Relaxed crystal structures

TlCaF3 (Pm-3m), relaxed in HSE06:
{"group": "Pm-3m", "cell": {"a": 4.483}, "sites": [["Tl", "1a", 0, 0, 0], ["Ca", "1b", 0.5, 0.5, 0.5], ["F", "3c", 0, 0.5, 0.5]]}

TlCaF3 (R3c), relaxed in HSE06:
{"group": "R3c", "cell": {"a": 6.336, "c": 15.52}, "sites": [["Tl", "6a", 0, 0, 0.27], ["Ca", "6a", 0, 0, 0.0077], ["F", "18b", 0.5504, 0.0101, 0.2515]]}

CaF2 (Pnma), relaxed in HSE06:
{"group": "Pnma", "cell": {"a": 5.959, "b": 3.609, "c": 7.016}, "sites": [["Ca", "4c", 0.2511, 0.25, 0.106], ["F", "4c", 0.8583, 0.25, 0.0771], ["F", "4c", 0.4846, 0.25, 0.8391]]}

Ca2PbF6 (P-62m), relaxed in HSE06:
{"group": "P-62m", "cell": {"a": 6.195, "c": 3.728}, "sites": [["Ca", "2c", "1/3", "2/3", 0], ["Pb", "1b", 0, 0, 0.5], ["F", "3f", 0.2769, 0, 0], ["F", "3g", 0.5825, 0, 0.5]]}

Ca2BiF7 (I4/mmm), relaxed in HSE06:
{"group": "I4/mmm", "cell": {"a": 3.829, "c": 17.405}, "sites": [["Bi", "2a", 0, 0, 0], ["Ca", "4e", 0, 0, 0.3292], ["F", "4d", 0, 0.5, 0.25], ["F", "8g", 0, 0.5, 0.0941], ["F", "2b", 0, 0, 0.5]]}

Ca2BiF7 (Fmm2), relaxed in HSE06:
{"group": "Fmm2", "cell": {"a": 5.545, "b": 17.429, "c": 5.678}, "sites": [["Bi", "4a", 0, 0, 0.045], ["Ca", "8c", 0, 0.3274, -0.0614], ["F", "8b", 0.25, 0.25, 0.1922], ["F", "16e", 0.2391, 0.0972, 0.1697], ["F", "4a", 0, 0, 0.4126]]}

TlCaF3 (P4/nmm), relaxed in HSE06:
{"group": "P4/nmm", "origin": 1, "cell": {"a": 3.944, "c": 11.739}, "sites": [["Tl", "2c", 0, 0.5, 0.6403], ["Ca", "2c", 0, 0.5, 0.115], ["F", "2a", 0, 0, 0], ["F", "4f", 0, 0, 0.2304]]}
